Relaxed structures from a DFT study of a regular O atom near the interface of amorphous Al2O3 on amorphous InGa3Zn2O8

They can include metastable forms and reference structures, such as a clean host or a free molecule. Learned potentials proposed many of the starting structures, and made any amorphous part.

A reaction's end (Al52Ga30HIn10O158Zn20, charge +1), relaxed in HSE06:
271
Lattice="11 0 0 0 11 0 0 0 25.3497" pbc="T T T"
Ga 8.374 3.945 0.223
O 7.873 9.371 0.219
O 0.282 9.907 0.28
In 2.541 3.901 0.398
Zn 7.528 0.309 0.7
Zn 3.593 0.686 0.666
O 5.612 7.196 0.69
Ga 5.548 5.244 0.946
Ga 9.587 9.091 0.926
Ga 3.448 7.337 0.979
O 3.692 5.469 1.118
O 8.948 5.501 1.141
O 5.797 3.192 1.198
In 10.98 6.196 1.229
O 1.52 7.719 1.174
O 8.987 2.868 1.6
O 0.347 1.006 1.731
O 2.975 2.31 1.67
Zn 10.936 2.893 1.653
O 3.283 10.137 1.752
Zn 1.445 9.685 1.887
O 8.978 10.544 2.149
O 6.28 0.36 2.198
O 0.736 4.496 2.348
O 9.877 7.803 2.326
Ga 6.044 2.105 2.618
O 3.935 7.825 2.749
O 5.989 5.523 2.783
Zn 8.304 6.425 2.761
Ga 10.293 0.397 3.118
O 7.245 8.011 3.1
Zn 8.675 3.684 3.274
Ga 5.613 7.297 3.321
Ga 2.822 2.029 3.453
Ga 3.855 9.9 3.461
In 7.287 10.016 3.476
O 0.368 9.846 3.585
O 7.277 2.453 3.947
O 4.65 2.553 3.861
Zn 4.77 4.589 3.901
O 0.943 6.744 3.91
Ga 10.701 8.091 3.965
Ga 1.256 4.836 4.08
O 2.868 0.374 4.15
O 10.002 1.825 4.288
O 8.69 5.25 4.303
Zn 2.803 7.149 4.284
O 5.418 9.775 4.402
O 1.757 2.967 4.577
O 3.1 5.222 4.671
O 2.955 8.927 5.013
O 8.591 10.676 4.984
O 5.137 7.227 5.147
Zn 1.586 10.334 5.096
Ga 8.302 1.524 5.214
Ga 5.466 2.468 5.567
O 5.894 4.271 5.625
O 10.041 8.047 5.651
O 0.522 4.701 5.829
Zn 10.708 2.906 5.85
Ga 4.606 8.855 5.963
O 6.641 1.193 6.151
In 7.802 4.986 6.196
Zn 4.8 5.874 6.416
O 8.76 2.861 6.502
In 2.439 3.877 6.512
Zn 10.744 6.342 6.584
In 9.098 9.578 6.724
O 0.604 10.322 6.709
O 4.035 2.442 6.752
O 4.531 10.441 7.001
O 7.083 9.184 7.253
Ga 6.301 10.829 7.377
O 0.956 2.462 7.453
O 9.175 5.738 7.465
O 1.309 7.075 7.493
Zn 1.604 0.628 7.679
O 3.623 5.092 7.742
O 6.306 6.011 7.66
O 4.222 8.04 7.773
Ga 0.853 8.773 7.779
O 8.837 0.261 8.132
Ga 4.443 1.92 8.461
In 8.025 2.221 8.469
O 10.117 8.874 8.501
O 6.117 1.154 8.725
Zn 2.857 6.704 8.698
Ga 3.869 9.764 8.67
In 6.174 7.823 8.776
O 3.141 0.738 8.895
Ga 5.429 4.833 8.935
O 2.051 9.505 8.916
O 7.105 3.985 9.074
Ga 0.349 2.707 9.212
Zn 8.766 5.126 9.22
O 9.634 3.216 9.543
O 4.473 3.3 9.664
O 5.458 9.679 9.667
O 0.202 0.891 9.816
Ga 9.566 10.934 9.83
O 1.565 3.934 9.86
Ga 9.511 7.905 9.93
O 4.853 6.298 9.964
O 7.784 7.328 9.972
Zn 1.875 0.009 10.327
O 10.037 6.219 10.408
Zn 6.28 0.227 10.583
O 8.204 1.008 10.641
O 2.08 6.89 10.641
Ga 3.053 3.334 10.82
O 9.782 9.464 11.032
In 0.718 5.372 11.206
O 2.916 9.786 11.356
O 2.416 1.741 11.523
In 9.157 2.605 11.662
Zn 7.85 6.313 11.712
Ga 4.437 6.355 11.756
Ga 2.183 8.246 11.905
O 5.215 1.039 12.026
O 3.496 4.676 12.028
O 10.998 3.458 12.099
O 8.197 4.437 12.14
O 6.083 6.874 12.414
Zn 3.578 0.157 12.51
Ga 1.03 1.585 12.783
Ga 9.859 9.039 12.876
O 10.228 1.104 13.014
O 3.504 7.453 12.984
O 8.506 7.801 12.998
O 0.619 8.276 13.004
Ga 5.914 2.016 13.336
O 0.603 5.605 13.307
O 1.891 0.073 13.54
Ga 6.739 8.219 13.525
O 7.782 2.216 13.58
O 5.886 3.809 13.646
O 6.595 10.02 13.717
Zn 3.995 4.235 13.791
Al 7.784 4.16 13.819
Al 0.126 4.022 13.876
O 1.378 2.785 14.081
Al 0.703 7.023 14.284
H 7.945 1.785 14.442
O 9.812 9.882 14.537
O 9.501 3.895 14.607
Ga 9.86 0.707 14.805
O 7.528 5.63 14.801
Al 3.761 7.519 14.827
O 5.506 1.402 15.075
O 4.21 5.738 15.07
O 5.81 7.62 15.098
O 3.448 9.328 15.084
Al 2.09 10.495 15.165
Al 6.5 10.869 15.216
O 2.106 6.829 15.266
O 10.384 7.22 15.4
O 3.313 3.475 15.549
Al 5.9 5.806 15.634
O 8.109 0.548 15.743
Al 8.783 6.504 15.779
Al 1.588 2.542 15.853
O 0.827 4.306 15.88
Al 2.531 5.175 15.898
O 10.694 1.864 16.031
O 2.413 0.979 16.055
O 8.343 8.224 16.133
Al 10.078 8.897 16.073
O 0.778 9.676 16.077
Al 4.827 2.73 16.178
Al 9.898 3.581 16.41
O 5.895 4.132 16.464
O 5.84 9.836 16.462
Al 6.665 8.234 16.733
Al 4.173 9.383 16.726
O 9.067 5.179 16.935
O 8.196 2.882 16.975
O 4.125 7.673 17.013
O 6.778 6.382 17.167
Al 8.065 1.218 17.447
Al 7.404 4.428 17.371
O 2.655 5.33 17.63
O 3.026 10.219 17.645
O 4.444 1.971 17.673
O 1.693 2.602 17.781
Al 1.298 9.639 17.798
Al 2.824 1.049 17.928
O 10.301 9.107 18.077
O 10.446 3.485 18.207
Al 2.98 6.997 18.169
O 6.661 0.607 18.302
O 1.516 7.97 18.254
O 9.487 0.79 18.406
Al 1.298 4.35 18.386
Al 0.052 1.808 18.482
O 6.933 8.546 18.461
O 1.034 0.231 18.565
O 0.225 5.744 18.598
Al 7.356 6.848 18.938
Al 9.57 5.078 18.968
Al 10.869 7.441 18.973
O 7.621 4.8 19.085
O 9.104 6.886 19.075
Al 5.274 1.562 19.217
Al 9.576 10.253 19.32
Al 6.49 10.063 19.409
O 4.824 9.367 19.638
O 3.534 0.948 19.667
O 3.582 6.803 19.79
O 6.09 2.92 20.132
O 1.988 4.266 20.092
O 6.073 6.45 20.096
O 0.586 1.916 20.214
O 8.093 10.09 20.206
Al 1.095 0.175 20.463
Al 6.251 4.709 20.537
O 5.859 0.473 20.607
Al 5.02 7.848 20.636
O 2.201 9.758 20.571
O 9.89 4.722 20.685
O 0.295 7.507 20.686
O 10.558 10.337 20.746
Al 3.879 10.47 20.67
Al 3.055 5.508 20.843
Al 1.4 3.036 21.248
O 4.478 4.597 21.389
Al 6.696 1.825 21.487
Al 0.155 5.836 21.55
Al 1.833 8.168 21.537
O 6.369 8.632 21.561
O 1.911 6.272 21.937
O 3.697 8.239 21.875
Al 7.73 9.598 21.878
O 8.365 2.364 21.977
O 7.289 4.89 22.037
O 2.782 2.456 22.249
Al 8.975 4.231 22.154
O 1.11 0.427 22.252
O 0.513 3.994 22.396
O 4.023 10.953 22.464
Al 10.733 10.196 22.577
Al 4.237 3.381 22.654
O 9.21 9.072 22.703
O 7.218 0.121 22.834
O 5.725 2.447 22.84
O 9.886 6.046 22.775
Al 2.582 0.83 23.032
O 0.923 8.855 23.032
Al 6.662 5.785 23.44
O 5.098 6.425 23.388
Al 8.55 1.382 23.468
Al 9.34 7.491 23.542
Al 4.301 7.938 23.478
Al 5.483 10.83 23.506
O 10.05 0.489 23.86
O 9.334 3.778 23.946
O 7.668 7.132 24.021
Al 0.099 3.976 24.07
O 5.481 9.166 24.118
O 4.124 3.486 24.411
O 2.973 8.041 24.633
O 2.161 0.553 24.682
Al 5.778 2.596 24.768
O 6.702 4.602 24.826
Al 1.138 8.408 24.777
O 5.185 0.867 24.9
O 7.594 1.914 24.866
O 0.98 5.157 25.013
O 10.353 7.721 24.982
Al 6.661 8.207 25.047
O 0.579 2.602 25.066
Al 0.455 0.76 25.218
